Relaxed surfaces of Fe5SiB2 (I4/mcm)

Miller indices refer to the conventional cell with roughly a = 5.5 Å, c = 10.3 Å. A slab's termination, or an adsorbate's site, needn't be the most stable one. Unless it was free, the lattice is the bulk crystal's, which may come from another functional.

A (114) slab (20 B, 50 Fe and 10 Si atoms, net moment 115.7 μB), relaxed in r2SCAN with the first 32 atoms held:
80
Lattice="7.847 0 0 3.9235 9.3757 0 0 0 25.1018" pbc="T T F"
B 5.885 4.746 10.621
Fe 1.962 2.094 10.662
Fe 5.885 6.929 10.888
B 2.884 3.974 11.126
B 8.887 3.974 11.126
Fe 5.885 1.02 11.364
B 5.885 3.203 11.631
Fe 9.809 5.855 11.59
Fe 4.565 9.291 12.087
Fe 7.205 9.291 12.087
Fe 3.923 2.333 12.2
Fe 7.847 2.333 12.2
Si 3.923 7.02 12.2
Si 7.847 7.02 12.2
Fe 4.565 4.75 12.313
Fe 7.205 4.75 12.313
B 1.962 1.462 12.769
Fe 9.809 8.186 12.809
Fe 1.962 3.645 13.035
B 4.963 0.691 13.273
B 6.807 0.691 13.273
Fe 5.885 7.112 13.512
Fe 5.885 2.571 13.737
B 5.885 9.295 13.778
Fe 3.282 6.007 14.234
Fe 8.489 6.007 14.234
Si 3.923 3.737 14.347
Si 7.847 3.737 14.347
Fe 3.923 8.424 14.347
Fe 7.847 8.424 14.347
Fe 0.642 1.466 14.46
Fe 3.282 1.466 14.46
Fe 5.885 7.664 7.142
B 1.962 0.376 7.438
Si 4.011 4.189 7.815
Si 7.76 4.189 7.815
Fe 3.398 6.521 7.886
Fe 8.373 6.521 7.886
Fe 3.957 8.93 7.967
Fe 7.814 8.93 7.967
Fe 3.135 2.01 8.155
Fe 8.635 2.01 8.155
B 9.809 8.065 8.249
Fe 5.885 5.396 8.578
Fe 5.885 0.837 8.71
B 4.957 7.257 8.999
B 6.814 7.257 8.999
Fe 1.962 4.291 9.109
B 9.809 6.5 9.392
Fe 5.885 9.138 9.551
Fe 4.535 3.218 9.949
Fe 7.235 3.218 9.949
Si 3.965 0.941 10.049
Si 7.806 0.941 10.049
Fe 3.908 5.613 10.066
Fe 7.862 5.613 10.066
Fe 8.52 8.048 10.176
Fe 11.098 8.048 10.176
Fe 5.885 4.949 14.834
B 9.809 7.578 14.956
Fe 5.885 0.356 15.282
B 4.948 6.763 15.41
B 6.823 6.763 15.41
Fe 1.962 3.906 15.537
Fe 5.885 8.649 15.845
B 9.809 6.027 15.883
Fe 4.487 2.683 16.451
Fe 7.284 2.683 16.451
Fe 3.979 5.052 16.538
Fe 7.792 5.052 16.538
Fe 3.355 7.473 16.546
Fe 8.415 7.473 16.546
Si 3.905 0.373 16.62
Si 7.866 0.373 16.62
Fe 1.962 1.744 16.737
B 5.885 4.22 16.883
Fe 5.885 6.368 17.249
B 2.804 3.534 17.447
B 8.967 3.534 17.447
Fe 9.809 5.447 17.835
